Relaxed structures from a DFT study of SiF(CH3)3 adsorbed on Ru(0001)

They can include metastable forms and reference structures, such as a clean host or a free molecule. Learned potentials proposed many of the starting structures, and made any amorphous part.

A slab (C3FH9Ru64Si), relaxed in rev-vdW-DF2 with the first 32 atoms held:
78
Lattice="10.8425 0 0 -5.4212 9.3898 0 0 0 25" pbc="T T F"
Ru 0 1.565 6
Ru 2.711 1.565 6
Ru 5.421 1.565 6
Ru 8.132 1.565 6
Ru -1.355 3.912 6
Ru 1.355 3.912 6
Ru 4.066 3.912 6
Ru 6.777 3.912 6
Ru -2.711 6.26 6
Ru 0 6.26 6
Ru 2.711 6.26 6
Ru 5.421 6.26 6
Ru -4.066 8.607 6
Ru -1.355 8.607 6
Ru 1.355 8.607 6
Ru 4.066 8.607 6
Ru 1.355 0.783 8.138
Ru 4.066 0.783 8.138
Ru 6.777 0.783 8.138
Ru 9.487 0.783 8.138
Ru 0 3.13 8.138
Ru 2.711 3.13 8.138
Ru 5.421 3.13 8.138
Ru 8.132 3.13 8.138
Ru -1.355 5.477 8.138
Ru 1.355 5.477 8.138
Ru 4.066 5.477 8.138
Ru 6.777 5.477 8.138
Ru -2.711 7.825 8.138
Ru 0 7.825 8.138
Ru 2.711 7.825 8.138
Ru 5.421 7.825 8.138
Ru 0.007 1.562 10.274
Ru 2.717 1.561 10.266
Ru 5.428 1.56 10.268
Ru 8.14 1.561 10.265
Ru -1.348 3.909 10.276
Ru 1.361 3.909 10.274
Ru 4.07 3.907 10.27
Ru 6.785 3.908 10.27
Ru -2.703 6.255 10.269
Ru 0.008 6.255 10.265
Ru 2.716 6.255 10.27
Ru 5.429 6.256 10.265
Ru -4.059 8.606 10.27
Ru -1.348 8.604 10.268
Ru 1.361 8.604 10.268
Ru 4.073 8.605 10.27
Ru 1.365 0.766 12.329
Ru 4.067 0.782 12.334
Ru 6.781 0.781 12.333
Ru 9.482 0.764 12.329
Ru 2.729 3.13 12.329
Ru 5.423 3.127 12.332
Ru 8.117 3.128 12.33
Ru -1.361 5.492 12.329
Ru 1.369 5.491 12.329
Ru 4.068 5.475 12.332
Ru 6.78 5.476 12.331
Ru -2.707 7.824 12.332
Ru 0.003 7.822 12.333
Ru 2.711 7.825 12.333
Ru 5.425 7.825 12.332
Ru 0.003 3.128 12.358
F 0.086 3.062 14.79
H 7.834 3.299 15.133
H -1.301 5.839 15.19
H 8.39 1.799 15.915
C 8.376 2.895 16.007
H 0.297 5.853 15.974
Si -0.748 3.601 16.122
C -0.728 5.461 16.055
H 7.79 3.157 16.903
H -1.186 5.884 16.964
H 0.249 1.821 17.532
C 0.214 2.92 17.566
H 1.249 3.295 17.561
H -0.25 3.216 18.519

A slab (C3FH9Ru64Si), relaxed in rev-vdW-DF2 with the first 32 atoms held:
78
Lattice="10.8425 0 0 -5.4212 9.3898 0 0 0 25" pbc="T T F"
Ru 0 1.565 6
Ru 2.711 1.565 6
Ru 5.421 1.565 6
Ru 8.132 1.565 6
Ru -1.355 3.912 6
Ru 1.355 3.912 6
Ru 4.066 3.912 6
Ru 6.777 3.912 6
Ru -2.711 6.26 6
Ru 0 6.26 6
Ru 2.711 6.26 6
Ru 5.421 6.26 6
Ru -4.066 8.607 6
Ru -1.355 8.607 6
Ru 1.355 8.607 6
Ru 4.066 8.607 6
Ru 1.355 0.783 8.138
Ru 4.066 0.783 8.138
Ru 6.777 0.783 8.138
Ru 9.487 0.783 8.138
Ru 0 3.13 8.138
Ru 2.711 3.13 8.138
Ru 5.421 3.13 8.138
Ru 8.132 3.13 8.138
Ru -1.355 5.477 8.138
Ru 1.355 5.477 8.138
Ru 4.066 5.477 8.138
Ru 6.777 5.477 8.138
Ru -2.711 7.825 8.138
Ru 0 7.825 8.138
Ru 2.711 7.825 8.138
Ru 5.421 7.825 8.138
Ru 0.006 1.561 10.274
Ru 2.717 1.561 10.266
Ru 5.428 1.56 10.268
Ru 8.14 1.56 10.265
Ru -1.348 3.908 10.276
Ru 1.362 3.909 10.274
Ru 4.07 3.907 10.27
Ru 6.785 3.908 10.27
Ru -2.703 6.255 10.269
Ru 0.008 6.255 10.265
Ru 2.716 6.255 10.27
Ru 5.429 6.256 10.265
Ru -4.059 8.606 10.27
Ru -1.348 8.604 10.268
Ru 1.361 8.604 10.268
Ru 4.073 8.605 10.27
Ru 1.365 0.766 12.328
Ru 4.067 0.782 12.334
Ru 6.781 0.781 12.333
Ru 9.482 0.764 12.329
Ru 2.73 3.13 12.328
Ru 5.424 3.127 12.332
Ru 8.117 3.128 12.33
Ru -1.361 5.491 12.329
Ru 1.369 5.491 12.329
Ru 4.068 5.474 12.332
Ru 6.781 5.475 12.332
Ru -2.706 7.824 12.332
Ru 0.004 7.822 12.333
Ru 2.711 7.824 12.333
Ru 5.425 7.825 12.332
Ru 0.003 3.128 12.357
F 0.113 3.059 14.781
H 7.857 3.133 15.185
H -1.405 5.758 15.189
H 8.513 1.667 15.953
C 8.439 2.762 16.047
H 0.197 5.864 15.957
Si -0.724 3.559 16.127
C -0.805 5.417 16.051
H 7.86 2.99 16.957
H -1.277 5.821 16.961
H 0.395 1.842 17.522
H 1.314 3.367 17.527
C 0.302 2.938 17.553
H -0.159 3.212 18.515

A slab (C3FH9Ru64Si), relaxed in rev-vdW-DF2 with the first 32 atoms held:
78
Lattice="10.8425 0 0 -5.4212 9.3898 0 0 0 25" pbc="T T F"
Ru 0 1.565 6
Ru 2.711 1.565 6
Ru 5.421 1.565 6
Ru 8.132 1.565 6
Ru -1.355 3.912 6
Ru 1.355 3.912 6
Ru 4.066 3.912 6
Ru 6.777 3.912 6
Ru -2.711 6.26 6
Ru 0 6.26 6
Ru 2.711 6.26 6
Ru 5.421 6.26 6
Ru -4.066 8.607 6
Ru -1.355 8.607 6
Ru 1.355 8.607 6
Ru 4.066 8.607 6
Ru 1.355 0.783 8.138
Ru 4.066 0.783 8.138
Ru 6.777 0.783 8.138
Ru 9.487 0.783 8.138
Ru 0 3.13 8.138
Ru 2.711 3.13 8.138
Ru 5.421 3.13 8.138
Ru 8.132 3.13 8.138
Ru -1.355 5.477 8.138
Ru 1.355 5.477 8.138
Ru 4.066 5.477 8.138
Ru 6.777 5.477 8.138
Ru -2.711 7.825 8.138
Ru 0 7.825 8.138
Ru 2.711 7.825 8.138
Ru 5.421 7.825 8.138
Ru 0.005 1.561 10.269
Ru 2.719 1.561 10.269
Ru 5.428 1.561 10.271
Ru 8.139 1.561 10.271
Ru -1.349 3.908 10.269
Ru 1.362 3.908 10.27
Ru 4.073 3.909 10.269
Ru 6.783 3.908 10.271
Ru -2.705 6.255 10.268
Ru 0.007 6.256 10.27
Ru 2.718 6.256 10.27
Ru 5.429 6.255 10.268
Ru -4.059 8.603 10.268
Ru -1.348 8.604 10.268
Ru 1.362 8.603 10.269
Ru 4.072 8.605 10.269
Ru 1.358 0.782 12.333
Ru 4.063 0.778 12.331
Ru 6.779 0.777 12.338
Ru 9.495 0.778 12.332
Ru 0.006 3.127 12.331
Ru 2.709 3.127 12.331
Ru 5.42 3.131 12.338
Ru 8.138 3.131 12.338
Ru -1.352 5.48 12.331
Ru 1.358 5.476 12.333
Ru 4.067 5.48 12.331
Ru 6.78 5.482 12.331
Ru -2.708 7.823 12.333
Ru -0.001 7.82 12.331
Ru 2.716 7.821 12.331
Ru 5.423 7.823 12.333
H 6.735 0.529 14.871
H 8.351 3.238 14.877
H 5.201 3.287 14.88
C 6.737 0.566 15.981
C 8.318 3.213 15.987
C 5.235 3.259 15.99
H 5.836 0.035 16.322
H 7.623 0.008 16.32
H 9.228 2.696 16.325
H 4.31 2.768 16.329
H 5.226 4.303 16.338
H 8.359 4.257 16.334
Si 6.764 2.345 16.551
F 6.765 2.339 18.174

A slab (C3FH9Ru64Si), relaxed in rev-vdW-DF2 with the first 32 atoms held:
78
Lattice="10.8425 0 0 -5.4212 9.3898 0 0 0 25" pbc="T T F"
Ru 0 1.565 6
Ru 2.711 1.565 6
Ru 5.421 1.565 6
Ru 8.132 1.565 6
Ru -1.355 3.912 6
Ru 1.355 3.912 6
Ru 4.066 3.912 6
Ru 6.777 3.912 6
Ru -2.711 6.26 6
Ru 0 6.26 6
Ru 2.711 6.26 6
Ru 5.421 6.26 6
Ru -4.066 8.607 6
Ru -1.355 8.607 6
Ru 1.355 8.607 6
Ru 4.066 8.607 6
Ru 1.355 0.783 8.138
Ru 4.066 0.783 8.138
Ru 6.777 0.783 8.138
Ru 9.487 0.783 8.138
Ru 0 3.13 8.138
Ru 2.711 3.13 8.138
Ru 5.421 3.13 8.138
Ru 8.132 3.13 8.138
Ru -1.355 5.477 8.138
Ru 1.355 5.477 8.138
Ru 4.066 5.477 8.138
Ru 6.777 5.477 8.138
Ru -2.711 7.825 8.138
Ru 0 7.825 8.138
Ru 2.711 7.825 8.138
Ru 5.421 7.825 8.138
Ru 0.009 1.56 10.269
Ru 2.718 1.561 10.275
Ru 5.428 1.561 10.274
Ru 8.136 1.56 10.268
Ru -1.348 3.908 10.266
Ru 1.363 3.908 10.269
Ru 4.073 3.908 10.267
Ru 6.783 3.908 10.269
Ru -2.703 6.258 10.271
Ru 0.007 6.259 10.27
Ru 2.718 6.256 10.268
Ru 5.427 6.256 10.267
Ru -4.058 8.604 10.266
Ru -1.348 8.604 10.274
Ru 1.362 8.604 10.267
Ru 4.073 8.602 10.268
Ru 1.341 0.779 12.328
Ru 6.797 0.78 12.328
Ru 9.49 0.78 12.333
Ru 0.002 3.127 12.331
Ru 2.706 3.144 12.33
Ru 5.433 3.144 12.331
Ru 8.136 3.127 12.331
Ru -1.352 5.477 12.332
Ru 1.36 5.478 12.333
Ru 4.069 5.474 12.334
Ru 6.777 5.478 12.332
Ru -2.716 7.808 12.329
Ru 0.011 7.809 12.329
Ru 2.711 7.825 12.334
Ru 5.427 7.825 12.334
Ru 4.069 0.782 12.358
F 4.07 0.666 14.786
H 2.549 3.37 15.161
H 5.612 3.359 15.163
H 6.523 2.045 15.945
H 1.625 2.064 15.941
C 2.527 2.689 16.029
C 5.627 2.677 16.032
Si 4.073 1.656 16.12
H 2.425 3.312 16.932
H 5.732 3.3 16.935
H -2.248 9.225 17.543
H -0.467 9.215 17.541
C 4.067 0.476 17.562
H 4.071 1.024 18.517

A slab (C3FH9Ru64Si), relaxed in rev-vdW-DF2 with the first 32 atoms held:
78
Lattice="10.8425 0 0 -5.4212 9.3898 0 0 0 25" pbc="T T F"
Ru 0 1.565 6
Ru 2.711 1.565 6
Ru 5.421 1.565 6
Ru 8.132 1.565 6
Ru -1.355 3.912 6
Ru 1.355 3.912 6
Ru 4.066 3.912 6
Ru 6.777 3.912 6
Ru -2.711 6.26 6
Ru 0 6.26 6
Ru 2.711 6.26 6
Ru 5.421 6.26 6
Ru -4.066 8.607 6
Ru -1.355 8.607 6
Ru 1.355 8.607 6
Ru 4.066 8.607 6
Ru 1.355 0.783 8.138
Ru 4.066 0.783 8.138
Ru 6.777 0.783 8.138
Ru 9.487 0.783 8.138
Ru 0 3.13 8.138
Ru 2.711 3.13 8.138
Ru 5.421 3.13 8.138
Ru 8.132 3.13 8.138
Ru -1.355 5.477 8.138
Ru 1.355 5.477 8.138
Ru 4.066 5.477 8.138
Ru 6.777 5.477 8.138
Ru -2.711 7.825 8.138
Ru 0 7.825 8.138
Ru 2.711 7.825 8.138
Ru 5.421 7.825 8.138
Ru 0.008 1.56 10.269
Ru 2.718 1.561 10.267
Ru 5.427 1.56 10.269
Ru 8.139 1.561 10.266
Ru -1.349 3.911 10.27
Ru 1.363 3.908 10.268
Ru 4.072 3.909 10.267
Ru 6.784 3.91 10.271
Ru -2.704 6.256 10.274
Ru 0.006 6.257 10.267
Ru 2.718 6.255 10.268
Ru 5.429 6.256 10.266
Ru -4.059 8.603 10.275
Ru -1.349 8.603 10.274
Ru 1.359 8.602 10.268
Ru 4.075 8.602 10.269
Ru 1.351 0.796 12.331
Ru 4.077 0.797 12.331
Ru 6.78 0.779 12.331
Ru 9.49 0.779 12.331
Ru 0.005 3.131 12.333
Ru 2.714 3.126 12.334
Ru 5.421 3.129 12.332
Ru 8.135 3.129 12.332
Ru -1.344 5.461 12.329
Ru 1.356 5.477 12.334
Ru 4.072 5.477 12.334
Ru 6.771 5.46 12.329
Ru 0.02 7.822 12.328
Ru 2.713 7.822 12.333
Ru 5.407 7.822 12.328
Ru -2.708 7.824 12.357
F -2.721 7.685 14.778
H 4.384 0.892 15.216
H 1.325 1.066 15.173
H -5.097 9.199 15.94
C 1.259 0.382 16.037
H -0.209 8.901 15.974
C 4.354 0.194 16.07
Si -2.678 8.652 16.129
H 1.187 1.005 16.944
H 4.491 0.788 16.988
H -1.918 6.752 17.529
H -3.695 6.857 17.502
C -2.769 7.449 17.548
H -2.752 7.978 18.513
